Relaxed structures from a DFT study of a Si dangling bond (backed by two Si and one Ge, a model of the Pb1 centre) near the interface of SiO2 on Si0.75Ge0.25(001) strained to Si

They can include metastable forms and reference structures, such as a clean host or a free molecule. Learned potentials proposed many of the starting structures, and made any amorphous part.

A reaction's end (Ge20H7O69Si113, charge -1), relaxed in r2SCAN:
209
Lattice="10.8886 0 0 0 10.8886 0 0.5327 0.1803 30.2467" pbc="T T T"
O 2.822 8.2 0.147
O 8.333 2.712 0.244
Si 4.41 4.119 0.634
Si 1.664 7.105 0.595
Si 3.943 9.322 0.627
Si 1.288 1.285 0.707
Si 9.152 9.108 0.744
Si 7.254 1.569 0.759
Si 9.447 3.782 0.837
Si 7.462 7.382 0.757
Si 2.82 5.418 1.844
Si 5.588 8.207 1.939
Si 2.832 0.043 1.967
Si 8.329 5.528 1.967
Si 0.104 8.207 1.965
Si 5.689 2.774 2.051
Si 8.297 10.853 2.091
Si 0.052 2.61 2.175
Si 4.221 1.407 3.324
Si 1.509 4.074 3.316
Si 4.212 6.779 3.257
Si 1.478 9.558 3.344
Si 7.007 4.154 3.397
Si 9.709 6.81 3.376
Si 6.859 9.554 3.406
Si 9.619 1.28 3.517
Si 2.882 2.764 4.71
Ge 5.541 5.451 4.744
Si 2.879 8.175 4.653
Si 8.305 8.191 4.71
Si 8.319 2.759 4.78
Ge 0.15 5.414 4.759
Ge 0.131 10.826 4.841
Ge 5.516 10.914 4.788
Ge 1.546 6.838 6.13
Ge 6.953 6.843 6.147
Si 4.163 9.503 6.141
Ge 1.526 1.401 6.153
Ge 6.938 1.413 6.177
Si 4.198 4.082 6.157
Si 9.673 4.061 6.179
Si 9.618 9.481 6.192
Si 8.315 5.43 7.519
Si 2.878 5.451 7.544
Si 5.552 8.198 7.531
Si 11.013 8.157 7.532
Si 2.852 10.877 7.532
Si 8.301 10.891 7.549
Si 0.134 2.732 7.565
Si 5.556 2.76 7.55
Si 4.192 1.384 8.873
Si 9.645 1.374 8.924
Si 1.522 4.078 8.903
Si 6.961 4.086 8.897
Si 4.215 6.834 8.916
Si 9.662 6.792 8.88
Si 1.486 9.519 8.89
Si 6.925 9.538 8.899
Si 8.307 8.162 10.221
Si 2.894 2.744 10.276
Si 8.303 2.751 10.301
Ge 5.589 5.44 10.292
Ge 11.011 5.413 10.283
Si 2.858 8.205 10.281
Ge 5.531 10.914 10.274
Ge 11.004 10.863 10.302
Si 9.605 9.47 11.649
Ge 1.539 1.382 11.684
Ge 6.89 1.419 11.714
Si 4.237 4.072 11.698
Si 9.661 4.069 11.712
Ge 1.523 6.805 11.689
Ge 6.99 6.833 11.704
Si 4.172 9.572 11.693
Si 10.945 8.117 13.031
Si 5.565 8.235 13.004
Si 8.232 10.823 12.98
Si 11.041 2.721 13.055
Si 2.922 5.428 13.065
Si 8.345 5.438 13.114
Si 2.867 10.918 13.142
Si 5.546 2.791 13.185
Si 9.588 1.303 14.245
Si 1.429 9.458 14.335
Si 1.551 4.073 14.404
Si 4.277 6.88 14.374
Si 6.892 9.53 14.429
Si 7.015 4.113 14.529
Si 9.678 6.789 14.522
Si 4.174 1.435 14.584
Si 10.898 10.796 15.592
Si 8.483 2.71 15.747
Si 2.809 8.155 15.696
Ge 11.057 5.337 15.848
Ge 5.779 5.721 15.845
Si 8.289 8.22 15.807
Ge 5.601 10.935 15.899
Si 2.978 2.987 15.968
O 1.004 1 16.29
Si 7.331 1.205 17.122
Si 4.197 4.603 17.091
Si 1.791 6.562 17.095
Si 3.975 9.614 17.075
Si 9.425 9.778 17.096
Si 9.913 3.786 17.265
Si 0.669 2.137 17.43
O 2.211 2.72 17.444
Ge 6.956 7.166 17.5
O 3.035 5.635 17.643
O 8.364 10.917 17.647
H 3.04 10.543 17.772
O 6.784 2.022 18.433
O 5.006 4.002 18.375
O 1.103 7.234 18.418
O 9.993 8.992 18.427
Si 5.352 8.564 18.598
O 11.178 1.216 18.738
Si 6.31 3.408 19.116
O 7.526 4.474 19.227
O 9.602 6.453 19.239
Si 10.644 7.697 19.165
Si 8.033 6.016 19.383
O 5.939 9.853 19.464
O 4.754 7.539 19.75
Si 10.892 1.263 20.314
O 5.828 3.077 20.612
O 9.304 1.194 20.704
O 11.077 8.17 20.657
O 0.634 2.628 20.884
O 4.619 0.772 21.034
O 7.748 6.358 20.974
Si 5.632 10.407 20.956
O 0.684 10.82 20.97
O 3.234 2.966 21.227
Si 4.561 7.67 21.353
Si 4.688 2.333 21.461
O 1.586 4.98 21.613
Si 10.933 9.472 21.599
O 7.022 10.907 21.592
O 3.033 7.282 21.712
Si 8.584 0.265 21.826
Si 1.757 3.356 21.768
O 4.939 9.191 21.787
O 9.346 9.725 21.852
O 5.502 6.661 22.186
Si 7.006 6.114 22.39
Si 2.321 6.087 22.531
O 6.966 4.552 22.85
H 10.104 4.962 22.865
O 5.172 2.532 23.002
O 0.773 9.197 23.013
H 9.599 4.461 23.079
O 8.743 0.974 23.269
O 1.505 2.841 23.28
O 3.457 5.261 23.34
O 1.324 6.709 23.637
O 7.668 6.964 23.609
Si 6.183 3.505 23.814
H 1.974 3.253 24.013
Si 0.646 8.076 24.162
O 9.998 7.754 24.461
Si 8.085 1.219 24.712
O 7.194 2.57 24.662
O 5.332 4.374 24.889
Si 3.913 5.133 24.871
Si 8.567 7.225 24.923
O 7.184 10.812 25.139
O 2.744 4.221 25.542
O 1.336 8.604 25.51
O 4.038 6.588 25.553
O 9.308 1.456 25.746
O 8.722 5.828 25.748
O 7.95 8.374 25.9
O 5.432 8.845 25.947
H 2.804 10.598 26.049
Si 6.881 9.568 26.142
O 0.752 2.703 26.386
Si 4.535 7.677 26.644
Si 2.126 9.441 26.643
Si 2.029 3.583 26.839
Si 10.147 2.25 26.866
O 9.353 3.626 27.217
Si 8.965 5.206 27.221
O 3.238 8.418 27.276
O 3.111 2.635 27.573
O 5.284 4.17 27.647
O 6.925 10.199 27.643
O 1.622 4.801 27.81
O 5.392 6.852 27.757
O 1.082 9.975 27.763
O 10.177 6.047 27.927
O 5.367 1.462 27.964
O 10.341 1.204 28.097
O 7.596 5.378 28.056
Si 4.565 2.836 28.246
Si 6.014 5.464 28.326
Si 6.154 0.249 28.714
Si 0.577 5.549 28.785
Si 11.02 10.785 28.792
O 9.917 9.763 29.41
O 1.38 6.753 29.505
O 5.105 10.21 29.53
H 7.713 7.331 29.567
O 7.223 0.955 29.692
O 4.423 3.131 29.834
O 10.918 4.471 29.847
O 5.76 5.382 29.931
H 2.348 2.42 29.976
O 0.971 0.359 30.088

A reaction's end (Ge20H7O69Si113, charge -1), relaxed in r2SCAN:
209
Lattice="10.8886 0 0 0 10.8886 0 0.5327 0.1803 30.2467" pbc="T T T"
O 2.82 8.214 0.15
O 8.324 2.73 0.251
Si 4.386 4.104 0.636
Si 1.67 7.118 0.607
Si 3.942 9.333 0.632
Si 1.276 1.27 0.687
Si 9.147 9.095 0.746
Si 7.253 1.579 0.764
Si 7.447 7.386 0.76
Si 9.437 3.786 0.87
Si 2.81 5.421 1.843
Si 5.579 8.216 1.941
Si 2.826 0.056 1.963
Si 5.671 2.77 2.049
Si 8.309 5.536 1.974
Si 0.097 8.21 1.97
Si 8.295 10.857 2.079
Si 0.048 2.597 2.174
Si 4.206 1.417 3.324
Si 1.491 4.081 3.307
Si 4.196 6.79 3.251
Si 1.463 9.574 3.336
Si 6.98 4.165 3.39
Si 9.692 6.821 3.374
Si 6.848 9.572 3.396
Si 9.605 1.283 3.515
Si 2.862 8.191 4.641
Si 2.868 2.782 4.701
Ge 5.521 5.467 4.735
Si 8.291 8.212 4.698
Ge 5.504 0.04 4.781
Si 8.3 2.773 4.764
Ge 0.133 5.425 4.75
Ge 0.117 10.836 4.837
Ge 1.506 1.424 6.135
Si 4.176 4.106 6.147
Ge 1.523 6.859 6.116
Ge 6.929 6.871 6.123
Si 4.143 9.523 6.124
Ge 6.918 1.437 6.166
Si 9.646 4.082 6.162
Si 9.596 9.501 6.183
Si 5.536 2.79 7.536
Si 11 2.755 7.539
Si 2.856 5.477 7.529
Si 8.286 5.464 7.491
Si 5.532 8.223 7.51
Si 10.99 8.18 7.518
Si 2.832 10.903 7.508
Si 8.281 10.916 7.535
Si 4.166 1.413 8.847
Si 9.624 1.408 8.901
Si 1.492 4.104 8.875
Si 6.933 4.131 8.875
Si 9.626 6.821 8.857
Si 4.192 6.867 8.892
Si 1.462 9.552 8.864
Si 6.897 9.568 8.876
Si 2.862 2.772 10.246
Ge 10.974 5.438 10.244
Si 2.836 8.244 10.248
Si 8.277 8.198 10.199
Ge 5.503 10.948 10.244
Si 8.285 2.801 10.262
Ge 5.559 5.481 10.277
Ge 10.985 10.902 10.277
Ge 1.479 6.841 11.623
Si 9.579 9.519 11.616
Ge 1.518 1.415 11.671
Ge 6.863 1.481 11.65
Si 4.19 4.107 11.664
Si 9.637 4.105 11.694
Ge 6.954 6.884 11.685
Si 4.139 9.616 11.664
Si 8.195 10.893 12.918
Si 11.024 2.761 13.045
Si 2.864 5.481 13.009
Si 10.928 8.155 12.974
Si 5.524 8.294 12.98
Si 5.509 2.823 13.128
Si 8.316 5.482 13.08
Si 2.841 10.953 13.133
Si 9.577 1.318 14.22
Si 4.209 6.915 14.306
Si 1.397 9.477 14.309
Si 1.544 4.116 14.397
Si 6.867 9.624 14.368
Si 6.918 4.193 14.459
Si 9.62 6.889 14.461
Si 4.164 1.479 14.563
Si 8.334 2.705 15.637
Si 10.852 10.777 15.584
Si 2.804 8.206 15.678
Si 8.197 8.289 15.723
Ge 11.063 5.484 15.784
Ge 5.747 5.845 15.754
Ge 5.572 10.976 15.896
Si 3.026 3.053 15.962
O 1.021 0.945 16.27
Si 10.03 3.677 16.914
Si 7.297 1.246 17.142
Si 4.245 4.697 17.072
Si 1.802 6.626 17.102
Si 4.036 9.579 17.095
Si 9.353 9.774 17.073
Si 0.767 2.058 17.419
O 2.272 2.681 17.432
Ge 7.164 6.98 17.407
O 3.018 5.66 17.636
O 8.367 10.984 17.637
H 3.099 10.477 17.84
H 9.518 4.051 18.245
O 6.865 2.155 18.436
O 5.088 4.123 18.354
O 1.057 7.25 18.411
O 9.92 8.966 18.399
Si 5.538 8.453 18.472
O 11.189 1.249 18.749
Si 6.339 3.51 19.168
Si 10.6 7.711 19.177
O 9.584 6.462 19.348
O 7.517 4.591 19.439
O 6.067 9.777 19.369
O 4.856 7.476 19.637
Si 8.776 5.321 20.19
Si 10.93 1.273 20.336
O 5.785 3.081 20.616
H 9.72 4.29 20.606
O 11.086 8.217 20.644
O 9.345 1.227 20.72
Si 5.716 10.338 20.845
O 4.673 0.691 20.917
O 0.687 2.637 20.872
O 0.718 10.835 20.996
Si 4.71 7.587 21.237
O 3.25 2.838 21.33
Si 4.723 2.221 21.455
O 8.22 6.093 21.514
O 7.061 10.921 21.513
O 1.694 4.963 21.572
Si 10.948 9.489 21.619
O 3.181 7.229 21.654
O 5.083 9.104 21.697
Si 8.599 0.295 21.825
Si 1.792 3.343 21.797
O 9.369 9.762 21.877
O 5.682 6.553 22.01
Si 2.421 6.08 22.486
Si 7.061 5.997 22.619
O 5.245 2.328 22.994
O 0.76 9.183 23.042
O 6.905 4.449 23.081
O 8.704 1.017 23.267
O 1.423 2.905 23.308
O 3.534 5.257 23.336
O 1.391 6.708 23.56
Si 6.112 3.324 23.929
O 7.463 6.919 23.898
H 1.814 3.359 24.061
Si 0.622 8.004 24.135
O 9.965 7.621 24.362
Si 8.105 1.152 24.751
O 7.121 2.43 24.819
Si 3.88 5.072 24.889
O 5.152 4.098 24.977
Si 8.582 7.164 25.034
O 7.301 10.679 25.147
O 2.59 4.316 25.529
O 1.246 8.482 25.541
O 4.15 6.51 25.561
O 9.348 1.423 25.753
O 8.796 5.749 25.805
H 2.735 10.497 25.936
O 5.529 8.772 25.971
O 8.084 8.322 26.069
Si 6.968 9.498 26.206
O 0.748 2.691 26.428
Si 4.589 7.628 26.646
Si 2.1 9.355 26.604
Si 10.155 2.207 26.902
Si 2.016 3.59 26.852
O 3.26 8.369 27.208
O 9.349 3.563 27.3
Si 8.997 5.15 27.289
O 3.167 2.654 27.483
O 5.345 4.166 27.671
O 6.951 10.196 27.674
O 5.412 6.839 27.808
O 1.114 9.92 27.764
O 1.659 4.758 27.898
O 5.376 1.457 27.967
O 10.209 6.006 27.968
O 10.361 1.144 28.111
O 7.633 5.377 28.116
Si 4.586 2.841 28.228
Si 6.048 5.457 28.371
Si 6.161 0.251 28.724
Si 0.606 5.537 28.836
Si 11.045 10.722 28.793
O 9.932 9.709 29.403
O 1.396 6.769 29.513
O 5.106 10.216 29.535
H 7.696 7.349 29.569
O 7.225 0.966 29.698
O 4.385 3.141 29.812
H 2.305 2.39 29.922
O 10.943 4.484 29.915
O 5.773 5.367 29.97
O 0.985 0.3 30.097

A reaction's end (Ge20H7O69Si113, charge -1), relaxed in r2SCAN:
209
Lattice="10.8886 0 0 0 10.8886 0 0.5327 0.1803 30.2467" pbc="T T T"
O 2.818 8.197 0.142
O 8.332 2.71 0.24
Si 4.406 4.12 0.635
Si 1.659 7.103 0.589
Si 3.939 9.319 0.623
Si 1.286 1.283 0.706
Si 9.148 9.107 0.739
Si 7.252 1.569 0.757
Si 9.446 3.78 0.831
Si 7.459 7.38 0.752
Si 2.814 5.417 1.841
Si 5.585 8.204 1.934
Si 2.83 0.04 1.964
Si 5.687 2.773 2.048
Si 8.327 5.526 1.961
Si 0.1 8.205 1.96
Si 8.293 10.851 2.087
Si 0.05 2.609 2.172
Si 4.22 1.404 3.319
Si 1.506 4.071 3.313
Si 4.208 6.777 3.253
Si 1.475 9.554 3.339
Si 7.006 4.152 3.394
Si 9.706 6.806 3.371
Si 6.856 9.551 3.401
Si 9.617 1.277 3.512
Si 2.876 8.171 4.649
Si 2.881 2.76 4.706
Ge 5.538 5.448 4.739
Si 8.301 8.187 4.705
Si 8.317 2.755 4.775
Ge 0.147 5.41 4.755
Ge 0.129 10.821 4.836
Ge 5.514 10.911 4.783
Ge 1.525 1.395 6.148
Ge 1.543 6.833 6.127
Ge 6.95 6.84 6.142
Si 4.16 9.499 6.136
Ge 6.937 1.408 6.172
Si 4.196 4.077 6.152
Si 9.671 4.056 6.175
Si 9.615 9.476 6.186
Si 5.555 2.756 7.545
Si 2.876 5.445 7.54
Si 8.311 5.425 7.512
Si 5.548 8.194 7.527
Si 11.009 8.151 7.527
Si 2.85 10.871 7.529
Si 8.299 10.884 7.545
Si 0.133 2.723 7.558
Si 4.192 1.38 8.868
Si 9.645 1.367 8.918
Si 1.52 4.068 8.896
Si 6.961 4.081 8.893
Si 4.212 6.827 8.911
Si 9.655 6.786 8.873
Si 1.482 9.511 8.885
Si 6.921 9.534 8.895
Si 8.299 8.154 10.217
Si 2.895 2.738 10.271
Si 8.306 2.745 10.293
Ge 5.589 5.436 10.288
Ge 11.002 5.401 10.27
Si 2.851 8.195 10.276
Ge 5.53 10.912 10.271
Ge 11 10.851 10.298
Si 9.599 9.456 11.644
Ge 1.54 1.368 11.674
Ge 6.899 1.416 11.709
Si 4.242 4.066 11.693
Si 9.66 4.062 11.711
Ge 1.512 6.785 11.675
Ge 6.986 6.826 11.708
Si 4.169 9.565 11.681
Si 11.048 2.712 13.043
Si 10.928 8.085 13.02
Si 5.557 8.235 12.999
Si 8.238 10.817 12.978
Si 2.916 5.419 13.051
Si 8.342 5.429 13.117
Si 2.862 10.902 13.134
Si 5.559 2.791 13.18
Si 9.604 1.294 14.241
Si 1.411 9.43 14.306
Si 1.571 4.044 14.395
Si 4.242 6.891 14.358
Si 6.885 9.533 14.423
Si 7.014 4.122 14.545
Si 9.672 6.765 14.539
Si 4.191 1.419 14.559
Si 10.899 10.76 15.576
Si 8.49 2.678 15.731
Si 2.782 8.154 15.695
Ge 11.088 5.3 15.832
Ge 5.741 5.757 15.826
Si 8.262 8.22 15.806
Si 3.021 2.962 15.946
Ge 5.595 10.929 15.901
O 1.093 0.865 16.297
H 8.253 5.614 16.609
H 8.63 5.086 17.022
Si 7.332 1.197 17.123
Si 4.196 4.605 17.079
Si 1.784 6.544 17.095
Si 3.922 9.647 17.064
Si 9.414 9.77 17.086
Si 10.031 3.649 17.223
Si 0.774 2.012 17.423
O 2.3 2.621 17.43
Ge 6.87 7.236 17.509
O 3.021 5.612 17.649
H 2.988 10.591 17.735
O 8.363 10.911 17.653
O 6.801 2.036 18.427
O 5.013 4.004 18.358
O 1.083 7.207 18.414
O 9.999 8.994 18.414
Si 5.276 8.615 18.606
O 0.371 1.14 18.752
Si 6.32 3.424 19.1
Si 10.622 7.685 19.148
O 7.527 4.507 19.19
O 9.556 6.456 19.183
Si 7.979 6.065 19.38
O 5.889 9.89 19.468
O 4.702 7.577 19.762
Si 10.929 1.226 20.319
O 5.844 3.098 20.602
O 11.044 8.143 20.649
O 9.334 1.167 20.69
O 0.661 2.602 20.875
O 7.748 6.376 20.983
Si 5.621 10.425 20.972
O 0.701 10.785 20.998
O 4.62 0.798 21.062
O 3.251 3 21.225
Si 4.541 7.69 21.37
Si 4.703 2.364 21.461
O 1.574 4.977 21.624
Si 10.927 9.439 21.605
O 7.031 10.909 21.576
O 3.018 7.29 21.746
Si 8.594 0.259 21.818
Si 1.765 3.354 21.764
O 4.933 9.207 21.807
O 9.344 9.713 21.864
O 5.495 6.672 22.18
Si 7.001 6.135 22.397
Si 2.314 6.077 22.548
O 6.991 4.574 22.86
O 5.189 2.565 23
O 0.771 9.151 23.012
O 8.743 0.981 23.256
O 1.512 2.831 23.274
O 3.462 5.251 23.34
O 7.659 6.989 23.615
O 1.322 6.676 23.672
Si 6.204 3.525 23.819
H 1.983 3.239 24.007
Si 0.645 8.05 24.178
O 9.998 7.738 24.482
Si 8.091 1.221 24.703
O 7.204 2.575 24.664
O 5.35 4.392 24.894
Si 3.921 5.133 24.872
Si 8.558 7.228 24.934
O 7.189 10.813 25.13
O 2.759 4.211 25.542
O 1.336 8.598 25.518
O 4.034 6.591 25.55
O 9.316 1.449 25.736
O 8.7 5.822 25.747
O 7.951 8.379 25.913
O 5.433 8.847 25.939
H 2.8 10.597 26.045
Si 6.88 9.575 26.139
O 0.752 2.705 26.379
Si 4.537 7.679 26.64
Si 2.128 9.44 26.645
Si 2.029 3.583 26.836
Si 10.149 2.247 26.859
O 9.349 3.62 27.21
Si 8.957 5.198 27.219
O 3.244 8.421 27.277
O 3.102 2.633 27.581
O 5.272 4.172 27.647
O 6.92 10.208 27.637
O 5.397 6.852 27.75
O 1.618 4.806 27.799
O 1.086 9.974 27.766
O 10.169 6.042 27.92
O 5.361 1.464 27.964
O 10.344 1.203 28.091
O 7.592 5.365 28.061
Si 4.557 2.837 28.248
Si 6.009 5.462 28.325
Si 6.149 0.252 28.712
Si 0.572 5.548 28.778
Si 11.019 10.784 28.79
O 9.914 9.762 29.404
O 1.374 6.752 29.5
O 5.101 10.209 29.527
H 7.711 7.328 29.562
O 7.218 0.956 29.69
O 4.42 3.13 29.836
O 10.916 4.467 29.839
O 5.751 5.385 29.93
H 2.347 2.416 29.973
O 0.964 0.359 30.089

A reaction's end (Ge20H7O69Si113, charge -1), relaxed in HSE06:
209
Lattice="10.8886 0 0 0 10.8886 0 0.5327 0.1803 30.2467" pbc="T T T"
O 2.834 8.193 0.176
O 8.337 2.713 0.277
Si 4.421 4.13 0.644
Si 1.677 7.098 0.616
Si 1.294 1.282 0.721
Si 3.952 9.317 0.651
Si 7.26 1.568 0.78
Si 7.477 7.382 0.788
Si 9.165 9.111 0.764
Si 9.451 3.781 0.864
Si 2.837 5.421 1.865
Si 2.829 0.032 1.982
Si 8.335 5.526 1.994
Si 0.113 8.2 1.979
Si 5.6 8.204 1.959
Si 5.689 2.771 2.059
Si 8.305 10.852 2.106
Si 0.066 2.609 2.19
Si 4.223 1.402 3.33
Si 1.524 4.07 3.328
Si 4.225 6.778 3.273
Si 7.01 4.146 3.407
Si 9.719 6.807 3.39
Si 1.485 9.547 3.356
Si 6.871 9.55 3.42
Si 9.63 1.277 3.527
Si 2.894 2.758 4.719
Si 2.89 8.171 4.66
Si 8.316 8.187 4.719
Si 8.326 2.753 4.782
Ge 0.164 5.41 4.77
Ge 5.55 5.445 4.755
Ge 0.139 10.817 4.849
Ge 5.522 10.912 4.795
Ge 1.561 6.835 6.139
Si 4.171 9.495 6.145
Ge 1.537 1.392 6.157
Ge 6.949 1.407 6.182
Si 4.208 4.074 6.165
Si 9.679 4.053 6.179
Ge 6.964 6.836 6.153
Si 9.628 9.473 6.2
Si 2.893 5.446 7.547
Si 8.324 5.42 7.522
Si 0.135 8.151 7.538
Si 5.559 8.19 7.532
Si 2.862 10.865 7.534
Si 0.14 2.723 7.559
Si 5.567 2.755 7.555
Si 8.312 10.881 7.551
Si 4.204 1.372 8.867
Si 9.657 1.365 8.921
Si 1.53 4.07 8.885
Si 6.972 4.077 8.903
Si 4.229 6.825 8.921
Si 9.672 6.781 8.876
Si 1.498 9.51 8.894
Si 6.935 9.527 8.893
Si 2.896 2.737 10.248
Si 8.312 8.147 10.208
Si 8.318 2.737 10.296
Ge 5.605 5.433 10.302
Ge 11.026 5.402 10.271
Si 2.87 8.195 10.28
Ge 5.544 10.901 10.267
Ge 11.015 10.858 10.303
Si 9.611 9.451 11.632
Ge 1.561 1.38 11.675
Ge 6.909 1.403 11.707
Si 4.23 4.051 11.676
Si 9.679 4.057 11.701
Ge 1.531 6.789 11.682
Ge 7.01 6.829 11.714
Si 4.189 9.56 11.685
Si 11.058 2.719 13.046
Si 10.969 8.128 13.011
Si 5.561 8.214 13.007
Si 8.239 10.789 12.975
Si 2.954 5.431 13.053
Si 8.381 5.424 13.107
Si 2.876 10.902 13.121
Si 5.537 2.767 13.151
Si 9.631 1.253 14.222
Si 1.508 9.405 14.312
Si 1.59 4.065 14.386
Si 4.219 6.927 14.385
Si 6.886 9.511 14.432
Si 6.979 4.125 14.47
Si 9.702 6.804 14.51
Si 4.207 1.387 14.565
Si 10.934 10.71 15.547
Si 8.327 2.578 15.63
Si 2.599 7.931 15.748
Ge 11.155 5.409 15.815
Ge 5.768 5.749 15.791
Si 8.277 8.183 15.797
Si 3.035 2.965 15.916
Ge 5.541 10.836 15.941
O 1.065 0.845 16.318
Si 10.02 3.575 16.839
Si 3.847 9.448 16.992
Si 7.301 1.103 17.127
Si 4.262 4.569 17.055
Si 9.448 9.717 17.053
Si 0.772 2.014 17.396
O 2.276 2.645 17.389
Ge 6.922 7.16 17.492
O 8.401 10.867 17.603
O 3.161 5.582 17.73
H 2.997 10.42 17.739
Si 1.543 5.804 17.789
H 9.569 3.977 18.185
O 5.118 3.888 18.261
O 10.035 8.957 18.389
O 6.901 1.965 18.462
O 1.125 7.184 18.56
Si 5.277 8.548 18.564
H 1.06 4.721 18.684
O 11.198 1.288 18.771
Si 6.385 3.36 19.087
O 7.584 4.454 19.185
O 9.578 6.443 19.225
Si 10.63 7.69 19.202
Si 8.004 6.021 19.379
O 5.839 9.873 19.398
O 4.778 7.526 19.769
Si 10.906 1.296 20.345
O 5.846 3.097 20.578
O 9.318 1.243 20.717
O 10.988 8.195 20.698
O 0.657 2.647 20.927
Si 5.603 10.433 20.895
O 4.608 0.81 21.011
O 7.726 6.331 20.97
O 0.673 10.833 20.971
O 3.256 3.021 21.236
Si 4.706 2.366 21.44
Si 4.577 7.696 21.362
O 7.017 10.927 21.478
O 1.585 5.008 21.649
Si 10.899 9.509 21.622
O 3.05 7.301 21.723
Si 8.553 0.315 21.807
Si 1.782 3.388 21.796
O 4.936 9.229 21.761
O 9.325 9.788 21.885
O 5.527 6.722 22.229
Si 7.017 6.136 22.409
Si 2.322 6.126 22.55
O 6.968 4.582 22.887
O 5.202 2.554 22.976
O 0.752 9.242 23.026
O 8.645 1.028 23.248
O 1.541 2.863 23.302
O 3.45 5.302 23.366
O 1.327 6.762 23.642
O 7.738 6.975 23.599
Si 6.176 3.525 23.828
H 1.983 3.288 24.039
Si 0.66 8.126 24.18
O 10.027 7.798 24.525
Si 8.056 1.247 24.721
O 7.16 2.592 24.705
O 5.302 4.373 24.895
Si 3.899 5.152 24.893
Si 8.591 7.25 24.94
O 7.179 10.832 25.165
O 1.384 8.667 25.501
O 2.722 4.246 25.554
O 4.042 6.596 25.584
O 9.312 1.482 25.715
O 8.745 5.854 25.762
O 7.941 8.392 25.899
O 5.433 8.852 25.972
H 2.843 10.639 26.117
Si 6.876 9.583 26.16
O 0.758 2.7 26.401
Si 4.539 7.684 26.671
Si 2.149 9.471 26.67
Si 10.146 2.253 26.855
Si 2.029 3.587 26.852
O 9.36 3.633 27.209
Si 8.979 5.214 27.228
O 3.244 8.428 27.297
O 3.128 2.651 27.569
O 5.309 4.17 27.662
O 6.918 10.209 27.66
O 1.619 4.788 27.837
O 5.396 6.852 27.776
O 1.082 9.98 27.776
O 10.188 6.041 27.946
O 5.364 1.467 28.001
O 10.321 1.188 28.071
O 7.608 5.391 28.056
Si 4.573 2.849 28.26
Si 6.029 5.468 28.338
Si 6.156 0.254 28.74
Si 0.582 5.543 28.811
Si 11.013 10.791 28.794
O 9.927 9.765 29.43
O 1.396 6.736 29.531
H 7.735 7.32 29.601
O 5.118 10.212 29.563
O 7.227 0.958 29.713
O 4.413 3.16 29.84
O 10.914 4.477 29.875
O 5.78 5.382 29.942
H 2.389 2.41 30.006
O 0.957 0.394 30.08
